Relaxed structures: CsGeBrI2

One point defect at a time was put into CsGeBrI2: Ge vacancy; Br interstitial. The perfect cell has 30 atoms. Its lattice was held, and the atoms relaxed.

A neutral Ge vacancy in CsGeBrI2 (P1), 30-atom cell, relaxed in PBEsol (our DFT code):
29
Lattice="0.1241 -8.2509 -5.5743 8.1242 -0.0005 5.7543 -8.3722 -8.2514 5.3959" pbc="T T T"
I -1.975 -10.315 -2.722
Cs -4.158 -12.47 -0.068
Cs 0.146 -8.15 -0.022
Br 0.146 -4.031 0.101
Br 4.217 -8.25 0.324
Ge -0.135 -12.582 2.548
I -6.233 -14.416 2.624
I -6.228 -10.322 2.602
Ge 0.192 -4.016 2.592
I -2.083 -14.437 2.703
I -2.073 -10.278 2.705
Ge -4.072 -8.278 2.676
I -2.161 -6.226 2.698
I 2.08 -10.238 2.836
Ge 4.135 -8.336 2.825
I 2.031 -6.158 2.899
I 2.037 -2.067 2.865
I 6.189 -6.146 3.02
Br -4.215 -8.253 5.194
Cs -8.326 -8.248 5.393
Cs -4.19 -12.349 5.481
Br -0.138 -12.397 5.612
Cs -0.175 -8.303 5.597
Br -0.189 -4.219 5.631
Cs 4.117 -4.024 5.646
Br 4.01 -8.226 5.658
Ge -0.142 -12.385 8.127
I -2.177 -10.343 8.312
I 1.896 -6.158 8.379

A neutral Ge vacancy in CsGeBrI2 (P1), 30-atom cell, relaxed in r2SCAN (GPAW):
29
Lattice="0.1296 -8.3826 -5.7828 8.2522 -0.0006 5.9645 -8.5116 -8.384 5.6039" pbc="T T T"
I -2.054 -10.458 -2.817
Cs -4.193 -12.669 -0.093
Cs 0.086 -8.232 -0.045
Cs 0.073 -0.029 0.033
Br -4.171 -8.348 0.111
Br 0.191 -4.109 0.175
Br 4.351 -8.459 0.293
Ge -0.151 -12.89 2.599
I -6.368 -14.55 2.698
I -6.302 -10.429 2.713
Ge 0.216 -4.161 2.662
I -2.119 -10.414 2.821
Ge -4.075 -8.561 2.764
Ge 4.207 -8.573 2.763
I -2.333 -6.386 2.825
I -2.141 -14.7 2.865
I 2.11 -10.353 2.877
I 2.093 -6.173 2.963
I 1.994 -2.123 3.009
I 6.421 -6.073 3.083
Br -4.31 -8.433 5.341
Cs -4.284 -12.471 5.724
Cs -0.144 -8.357 5.797
Br -0.121 -12.489 5.879
Br -0.266 -4.436 5.9
Cs 4.153 -4.136 5.861
Ge -0.119 -12.515 8.332
I -2.135 -10.506 8.644
I 1.82 -6.236 8.742

A neutral Br interstitial in CsGeBrI2 (P1), 30-atom cell, relaxed in PBEsol (our DFT code):
31
Lattice="0.1241 -8.2509 -5.5743 8.1242 -0.0005 5.7543 -8.3722 -8.2514 5.3959" pbc="T T T"
I -1.95 -10.228 -2.783
I 1.98 -6.094 -2.424
Br 0.208 -12.11 -0.002
Cs -4.178 -12.012 -0.048
Cs 0.023 -8.154 0.026
Br -4.048 -8.262 0.073
Br 4.057 -8.142 0.247
Cs 4.065 -4.441 0.171
Br -0.165 -4.309 0.164
Cs 7.9 -7.982 0.274
I -2.126 -14.368 2.419
I -1.986 -10.248 2.406
Ge -0.168 -12.262 2.478
Ge -0.156 -4.024 2.623
I 2.013 -2 2.563
Ge 3.967 -8.139 2.743
Ge -4.331 -8.043 2.685
I -6.246 -10.273 2.886
I 2.066 -10.297 2.874
I 1.988 -6.166 3.007
I -2.139 -6.132 3.04
I 6.074 -6.083 3.042
I 6.165 -1.994 3.383
Br -5.394 -7.064 5.322
Br -3.169 -9.444 5.45
Cs 0.132 -8.442 5.583
Br -0.168 -12.296 5.707
Cs 4.033 -3.986 5.68
Ge -4.311 -8.245 7.3
I 1.894 -6.116 7.891
Ge -0.203 -12.266 8.243

A neutral Br interstitial in CsGeBrI2 (P1), 30-atom cell, relaxed in r2SCAN (GPAW):
31
Lattice="0.1296 -8.3826 -5.7828 8.2522 -0.0006 5.9645 -8.5116 -8.384 5.6039" pbc="T T T"
I -1.978 -10.434 -2.99
I 1.888 -6.249 -2.423
Cs -4.061 -12.137 -0.087
Br 0.118 -12.291 0.041
Br -4.004 -8.348 0.119
Cs -0.076 -8.339 0.074
Cs 4.141 -4.466 0.122
Cs 8.055 -8.098 0.226
Br -0.129 -4.356 0.239
Br 4.097 -8.233 0.266
I -2.22 -14.678 2.445
Ge -0.072 -12.386 2.506
Ge -4.312 -8.102 2.623
I -2.008 -10.496 2.694
Ge 4.063 -8.166 2.736
Ge -0.076 -3.956 2.653
I 1.997 -2.107 2.698
I -6.343 -10.529 2.947
I 2.082 -10.571 2.967
I 1.974 -6.367 3.08
I -2.269 -6.279 3.092
I 6.082 -6.238 3.107
I 6.294 -2.127 3.545
Br -5.473 -7.011 5.633
Cs 0.102 -8.611 5.746
Br -3.268 -9.509 5.788
Cs 4.058 -4.146 5.883
Br -0.16 -12.475 6.073
Ge -4.395 -8.182 7.546
I 1.872 -6.347 8.223
Ge -0.12 -12.387 8.57
